Relaxed structures from a DFT study of the CsCl-type IrAl(110) / about 10 Å of melt-quenched TaN / CsCl-type IrAl(110) junction

They can include metastable forms and reference structures, such as a clean host or a free molecule. Learned potentials proposed many of the starting structures, and made any amorphous part.

One of the parted halves (Al30Ir30N9Ta9), relaxed in r2SCAN with the first 24 atoms held:
78
Lattice="8.9808 0 0 2.9936 8.4672 0 0 0 43" pbc="T T F"
Al 1.497 0 6.5
Al 4.49 0 6.5
Al 7.484 0 6.5
Ir 2.994 2.117 6.5
Ir 5.987 2.117 6.5
Ir 8.981 2.117 6.5
Al 1.497 4.234 6.5
Al 4.49 4.234 6.5
Al 7.484 4.234 6.5
Ir 2.994 6.35 6.5
Ir 5.987 6.35 6.5
Ir 8.981 6.35 6.5
Ir 0 0 8.617
Ir 2.994 0 8.617
Ir 5.987 0 8.617
Al 1.497 2.117 8.617
Al 4.49 2.117 8.617
Al 7.484 2.117 8.617
Ir 2.994 4.234 8.617
Ir 5.987 4.234 8.617
Ir 8.981 4.234 8.617
Al 4.49 6.35 8.617
Al 7.484 6.35 8.617
Al 10.478 6.35 8.617
Al 1.497 0 10.714
Al 4.49 0 10.714
Al 7.484 0 10.714
Ir 2.994 2.115 10.737
Ir 5.987 2.115 10.737
Ir 8.981 2.115 10.738
Al 1.497 4.234 10.703
Al 4.49 4.234 10.703
Al 7.484 4.234 10.703
Ir 2.993 6.353 10.737
Ir 5.987 6.352 10.738
Ir 8.981 6.352 10.737
Ir 0 0 12.837
Ir 2.994 0 12.837
Ir 5.987 0 12.838
Ir 2.994 4.234 12.818
Ir 5.987 4.233 12.819
Ir 8.981 4.234 12.819
Al 1.497 2.112 12.863
Al 4.491 2.112 12.864
Al 7.484 2.112 12.864
Al 4.49 6.355 12.863
Al 7.485 6.355 12.864
Al 10.477 6.355 12.864
Al 1.497 4.233 14.919
Al 4.49 4.234 14.919
Al 7.484 4.233 14.918
Al 1.497 0 15.006
Al 4.492 0 15.007
Al 7.483 0 15.008
Ir 2.994 2.098 14.991
Ir 5.987 2.098 14.994
Ir 8.981 2.097 14.992
Ir 2.994 6.369 14.991
Ir 5.987 6.369 14.992
Ir 8.981 6.369 14.994
Ta 2.994 4.233 17.301
Ta 5.987 4.234 17.297
Ta 8.982 4.232 17.297
Ta 2.991 1.481 17.458
Ta 5.987 1.487 17.472
Ta 8.984 1.482 17.461
Ta 2.997 6.985 17.459
Ta 5.985 6.984 17.46
Ta 8.981 6.978 17.472
N 1.497 -0.001 17.63
N 7.482 -0.001 17.655
N 7.487 8.466 17.654
N 4.492 2.842 17.948
N 7.484 2.842 17.948
N 7.485 5.623 17.948
N 10.477 5.623 17.948
N 1.499 2.842 17.953
N 4.489 5.623 17.954

One of the parted halves (Al30Ir30N23Ta23), relaxed in r2SCAN with the first 24 atoms held:
106
Lattice="8.9808 0 0 2.9936 8.4672 0 0 0 43" pbc="T T F"
Ir 2.261 2.058 34.29
Ir 5.255 2.058 34.29
Ir 8.248 2.058 34.29
Al 3.758 4.174 34.29
Al 6.752 4.174 34.29
Al 9.745 4.174 34.29
Ir 2.261 6.291 34.29
Ir 5.255 6.291 34.29
Ir 8.248 6.291 34.29
Al 3.758 8.408 34.29
Al 6.752 8.408 34.29
Al 9.745 8.408 34.29
Al 0.764 2.058 36.407
Al 3.758 2.058 36.407
Al 6.752 2.058 36.407
Ir 2.261 4.174 36.407
Ir 5.255 4.174 36.407
Ir 8.248 4.174 36.407
Al 3.758 6.291 36.407
Al 6.752 6.291 36.407
Al 9.745 6.291 36.407
Ir 5.255 8.408 36.407
Ir 8.248 8.408 36.407
Ir 11.242 8.408 36.407
Ta 0.59 0.514 19.704
N 2.134 1.61 19.83
N 7.113 6.868 20.038
Ta 3.858 6.139 20.226
Ta 9.199 7.374 20.399
N 5.318 0.805 20.577
Ta 3.407 0.186 20.672
Ta 7.199 1.642 20.735
N 2.768 4.486 20.651
N 6.159 3.468 21.042
Ta 7.277 5.168 21.029
N 4.281 7.883 21.21
Ta 1.346 3.089 21.338
N 9.245 5.508 21.443
Ta 4.272 3.719 21.836
N 10.385 8.234 21.822
N 8.432 2.584 22.125
Ta 2.24 5.889 22.358
N 6.526 8.361 22.611
Ta 9.103 0.672 22.669
Ta 5.578 0.387 22.82
N 6.841 5.422 22.872
Ta 5.026 6.773 22.91
N 4.765 2.24 23.167
Ta 6.752 3.07 23.238
N 1.514 3.998 23.226
N 3.942 4.958 23.293
Ta 2.738 1.595 23.569
Ta 8.795 5.369 23.652
N 3.088 7.33 23.795
N 8.601 7.315 24.162
N 6.925 1.156 24.3
N 0.89 1.498 24.548
N 8.215 3.719 24.731
N 5.624 3.828 24.807
Ta 10.447 7.467 25.036
N 5.452 6.424 25.091
N 3.205 2.816 25.307
Ta 5.08 2.024 25.412
Ta 3.975 4.857 25.427
Ta 1.36 3.57 25.477
N 10.318 5.595 25.472
Ta 7.142 7.519 25.549
Ta 4.285 8.102 25.525
Ta 8.189 1.843 25.725
Ta 6.891 4.788 25.912
Al 9.701 6.205 27.58
Ir 8.209 0.038 27.749
Ir 8.245 8.463 27.736
Al 3.667 2.106 27.899
Al 6.632 2.137 27.949
Al 3.698 6.352 27.877
Ir 5.25 8.445 27.929
Al 0.843 2.098 27.987
Ir 8.26 4.13 28.024
Ir 2.278 4.209 28.039
Ir 5.179 4.198 27.97
Al 6.743 6.355 28.062
Al 3.733 8.408 30.002
Al 6.786 8.419 30.012
Al 9.753 8.405 29.955
Ir 2.266 2.045 30.13
Ir 8.244 2.029 30.092
Ir 5.245 2.053 30.092
Al 3.752 4.189 30.088
Al 6.743 4.178 30.057
Al 9.767 4.187 30.077
Ir 2.257 6.331 30.064
Ir 5.248 6.303 30.092
Ir 8.28 6.309 30.055
Al 0.758 2.048 32.195
Al 3.761 2.052 32.206
Al 6.749 2.051 32.187
Ir 2.258 4.179 32.192
Ir 5.255 4.18 32.188
Ir 8.248 4.178 32.172
Al 3.742 6.304 32.182
Al 6.76 6.3 32.175
Al 9.754 6.303 32.185
Ir 5.255 8.4 32.176
Ir 8.254 8.404 32.164
Ir 11.236 8.411 32.178
